Relaxed surfaces of Al3Ir4Hg2 (I4/mmm)

Miller indices refer to the conventional cell with roughly a = 3.0 Å, c = 30.7 Å. A slab's termination, or an adsorbate's site, needn't be the most stable one. Unless it was free, the lattice is the bulk crystal's, which may come from another functional.

A (001) slab (3 Al, 2 Hg and 4 Ir atoms), relaxed in r2SCAN:
9
Lattice="2.9841 0 0 0 2.9841 0 0 0 27.2523" pbc="T T F"
Hg 0 0 7.177
Ir 1.492 1.492 9.217
Al 0 0 10.577
Ir 1.492 1.492 12.147
Al 0 0 13.626
Ir 1.492 1.492 15.105
Al 0 0 16.676
Ir 1.492 1.492 18.035
Hg 0 0 20.075

A (001) slab with H added as an adsorbate (15 Al, 1 H, 10 Hg and 20 Ir atoms), relaxed in r2SCAN with the first 25 atoms held:
46
Lattice="2.9841 5.9681 0 -5.9681 2.9841 0 0 0 27.2523" pbc="T T F"
Hg 0 0 5.927
Hg -2.984 2.984 5.927
Hg 0 2.984 5.927
Hg -2.984 5.968 5.927
Hg 0 5.968 5.927
Ir -1.492 1.492 7.967
Ir -4.476 4.476 7.967
Ir -1.492 4.476 7.967
Ir 1.492 4.476 7.967
Ir -1.492 7.46 7.967
Al 0 0 9.327
Al -2.984 2.984 9.327
Al 0 2.984 9.327
Al -2.984 5.968 9.327
Al 0 5.968 9.327
Ir -1.492 1.492 10.897
Ir -4.476 4.476 10.897
Ir -1.492 4.476 10.897
Ir 1.492 4.476 10.897
Ir -1.492 7.46 10.897
Al 0 0 12.376
Al -2.984 2.984 12.376
Al 0 2.984 12.376
Al -2.984 5.968 12.376
Al 0 5.968 12.376
Ir -1.491 1.494 13.855
Ir -4.474 4.475 13.855
Ir -1.492 4.476 13.86
Ir 1.49 4.478 13.855
Ir -1.494 7.458 13.854
Al 0 0 15.428
Al -2.984 2.966 15.443
Al 0.018 2.984 15.442
Al -3.003 5.968 15.442
Al 0.001 5.987 15.442
Ir -1.462 1.475 16.803
Ir -4.493 4.447 16.802
Ir -1.492 4.476 16.758
Ir 1.507 4.503 16.8
Ir -1.519 7.475 16.8
Hg -2.978 2.983 18.778
Hg 0.006 3.001 18.78
Hg -2.989 5.971 18.776
Hg -0.008 5.978 18.778
Hg -0.001 0.026 19.05
H -2.99 8.917 20.727

A (001) slab with H added as an adsorbate (15 Al, 1 H, 10 Hg and 20 Ir atoms), relaxed in r2SCAN with the first 25 atoms held:
46
Lattice="2.9841 5.9681 0 -5.9681 2.9841 0 0 0 27.2523" pbc="T T F"
Hg 0 0 5.927
Hg -2.984 2.984 5.927
Hg 0 2.984 5.927
Hg -2.984 5.968 5.927
Hg 0 5.968 5.927
Ir -1.492 1.492 7.967
Ir -4.476 4.476 7.967
Ir -1.492 4.476 7.967
Ir 1.492 4.476 7.967
Ir -1.492 7.46 7.967
Al 0 0 9.327
Al -2.984 2.984 9.327
Al 0 2.984 9.327
Al -2.984 5.968 9.327
Al 0 5.968 9.327
Ir -1.492 1.492 10.897
Ir -4.476 4.476 10.897
Ir -1.492 4.476 10.897
Ir 1.492 4.476 10.897
Ir -1.492 7.46 10.897
Al 0 0 12.376
Al -2.984 2.984 12.376
Al 0 2.984 12.376
Al -2.984 5.968 12.376
Al 0 5.968 12.376
Ir -4.476 4.476 13.84
Ir 1.492 4.476 13.84
Ir -1.494 1.494 13.86
Ir -1.492 4.476 13.863
Ir -1.49 7.458 13.86
Al 0 0 15.417
Al -2.985 2.978 15.446
Al 0.003 2.997 15.438
Al -2.987 5.955 15.438
Al 0.001 5.974 15.446
Ir -1.464 1.507 16.794
Ir -4.479 4.472 16.771
Ir -1.492 4.476 16.82
Ir 1.495 4.48 16.771
Ir -1.52 7.446 16.794
Hg 0 0 18.774
Hg -3.009 2.99 18.794
Hg 0.025 5.962 18.794
Hg -0.034 2.972 18.929
Hg -2.95 5.981 18.929
H 1.492 2.984 20.096

A (001) slab with O added as an adsorbate (15 Al, 10 Hg, 20 Ir and 1 O atoms), relaxed in r2SCAN with the first 25 atoms held:
46
Lattice="2.9841 5.9681 0 -5.9681 2.9841 0 0 0 27.2523" pbc="T T F"
Hg 0 0 5.927
Hg -2.984 2.984 5.927
Hg 0 2.984 5.927
Hg -2.984 5.968 5.927
Hg 0 5.968 5.927
Ir -1.492 1.492 7.967
Ir -4.476 4.476 7.967
Ir -1.492 4.476 7.967
Ir 1.492 4.476 7.967
Ir -1.492 7.46 7.967
Al 0 0 9.327
Al -2.984 2.984 9.327
Al 0 2.984 9.327
Al -2.984 5.968 9.327
Al 0 5.968 9.327
Ir -1.492 1.492 10.897
Ir -4.476 4.476 10.897
Ir -1.492 4.476 10.897
Ir 1.492 4.476 10.897
Ir -1.492 7.46 10.897
Al 0 0 12.376
Al -2.984 2.984 12.376
Al 0 2.984 12.376
Al -2.984 5.968 12.376
Al 0 5.968 12.376
Ir -1.492 1.492 13.861
Ir -4.473 4.476 13.853
Ir -1.492 4.479 13.853
Ir 1.492 4.473 13.853
Ir -1.495 7.46 13.853
Al -0.002 0.003 15.425
Al -2.982 2.981 15.425
Al -0.003 2.982 15.425
Al -2.984 5.968 15.44
Al 0.003 5.97 15.425
Ir -1.492 1.492 16.787
Ir -4.496 4.476 16.775
Ir -1.492 4.456 16.775
Ir 1.492 4.496 16.775
Ir -1.472 7.46 16.775
Hg 0.172 3.073 18.83
Hg -3.073 3.156 18.83
Hg -0.172 5.879 18.83
Hg -2.895 8.78 18.83
Hg -2.984 5.968 18.913
O -1.492 1.492 19.128

A (001) slab with O added as an adsorbate (15 Al, 10 Hg, 20 Ir and 1 O atoms), relaxed in r2SCAN with the first 25 atoms held:
46
Lattice="2.9841 5.9681 0 -5.9681 2.9841 0 0 0 27.2523" pbc="T T F"
Hg 0 0 5.927
Hg -2.984 2.984 5.927
Hg 0 2.984 5.927
Hg -2.984 5.968 5.927
Hg 0 5.968 5.927
Ir -1.492 1.492 7.967
Ir -4.476 4.476 7.967
Ir -1.492 4.476 7.967
Ir 1.492 4.476 7.967
Ir -1.492 7.46 7.967
Al 0 0 9.327
Al -2.984 2.984 9.327
Al 0 2.984 9.327
Al -2.984 5.968 9.327
Al 0 5.968 9.327
Ir -1.492 1.492 10.897
Ir -4.476 4.476 10.897
Ir -1.492 4.476 10.897
Ir 1.492 4.476 10.897
Ir -1.492 7.46 10.897
Al 0 0 12.376
Al -2.984 2.984 12.376
Al 0 2.984 12.376
Al -2.984 5.968 12.376
Al 0 5.968 12.376
Ir -1.489 1.492 13.846
Ir -4.479 4.476 13.846
Ir -1.494 4.479 13.86
Ir 1.492 4.476 13.861
Ir -1.49 7.457 13.86
Al -2.984 2.984 15.419
Al 0.014 2.995 15.434
Al -2.982 5.979 15.447
Al -0.002 5.958 15.447
Al 2.97 5.957 15.434
Ir -1.489 1.493 16.759
Ir -1.488 4.449 16.794
Ir -4.479 4.475 16.759
Ir 1.492 4.476 16.844
Ir -1.496 7.488 16.794
Hg -2.984 2.984 18.802
Hg -2.989 5.89 18.788
Hg 0.005 6.046 18.788
Hg -0.002 3.107 18.896
Hg -2.982 8.829 18.896
O 0 1.492 20.23

A (001) slab with O added as an adsorbate (15 Al, 10 Hg, 20 Ir and 1 O atoms), relaxed in r2SCAN with the first 25 atoms held:
46
Lattice="2.9841 5.9681 0 -5.9681 2.9841 0 0 0 27.2523" pbc="T T F"
Hg 0 0 5.927
Hg -2.984 2.984 5.927
Hg 0 2.984 5.927
Hg -2.984 5.968 5.927
Hg 0 5.968 5.927
Ir -1.492 1.492 7.967
Ir -4.476 4.476 7.967
Ir -1.492 4.476 7.967
Ir 1.492 4.476 7.967
Ir -1.492 7.46 7.967
Al 0 0 9.327
Al -2.984 2.984 9.327
Al 0 2.984 9.327
Al -2.984 5.968 9.327
Al 0 5.968 9.327
Ir -1.492 1.492 10.897
Ir -4.476 4.476 10.897
Ir -1.492 4.476 10.897
Ir 1.492 4.476 10.897
Ir -1.492 7.46 10.897
Al 0 0 12.376
Al -2.984 2.984 12.376
Al 0 2.984 12.376
Al -2.984 5.968 12.376
Al 0 5.968 12.376
Ir -1.492 1.492 13.846
Ir -4.476 4.477 13.846
Ir -1.493 4.476 13.846
Ir 1.493 4.476 13.846
Ir -1.492 7.459 13.846
Al -0.01 0.017 15.424
Al -2.974 2.967 15.423
Al -0.017 2.973 15.423
Al 0.017 5.978 15.423
Al -2.984 5.969 15.453
Ir -1.492 1.492 16.797
Ir -4.475 4.47 16.761
Ir -1.486 4.476 16.761
Ir 1.485 4.476 16.762
Ir -1.491 7.467 16.761
O -1.49 1.495 18.899
Hg 0.447 3.019 18.873
Hg -3.019 3.432 18.873
Hg -0.449 5.933 18.873
Hg -2.949 8.502 18.874
Hg -2.985 5.967 20.619

A (001) slab (15 Al, 10 Hg and 20 Ir atoms), relaxed in r2SCAN with the first 25 atoms held:
45
Lattice="2.9841 5.9681 0 -5.9681 2.9841 0 0 0 27.2523" pbc="T T F"
Hg 0 0 5.927
Hg -2.984 2.984 5.927
Hg 0 2.984 5.927
Hg -2.984 5.968 5.927
Hg 0 5.968 5.927
Ir -1.492 1.492 7.967
Ir -4.476 4.476 7.967
Ir -1.492 4.476 7.967
Ir 1.492 4.476 7.967
Ir -1.492 7.46 7.967
Al 0 0 9.327
Al -2.984 2.984 9.327
Al 0 2.984 9.327
Al -2.984 5.968 9.327
Al 0 5.968 9.327
Ir -1.492 1.492 10.897
Ir -4.476 4.476 10.897
Ir -1.492 4.476 10.897
Ir 1.492 4.476 10.897
Ir -1.492 7.46 10.897
Al 0 0 12.376
Al -2.984 2.984 12.376
Al 0 2.984 12.376
Al -2.984 5.968 12.376
Al 0 5.968 12.376
Ir -4.476 4.478 13.847
Ir -1.494 4.476 13.847
Ir 1.494 4.476 13.847
Ir -1.492 7.458 13.847
Ir -1.492 1.492 13.857
Al 0.003 0.008 15.431
Al -2.987 2.976 15.43
Al -0.008 2.987 15.431
Al 0.008 5.965 15.431
Al -2.984 5.968 15.456
Ir -1.492 1.492 16.797
Ir -4.476 4.479 16.772
Ir -1.495 4.476 16.772
Ir 1.495 4.476 16.772
Ir -1.492 7.457 16.772
Hg 0.205 2.954 18.788
Hg -2.954 3.189 18.788
Hg -0.205 5.997 18.788
Hg -3.013 8.747 18.788
Hg -2.983 5.968 20.193
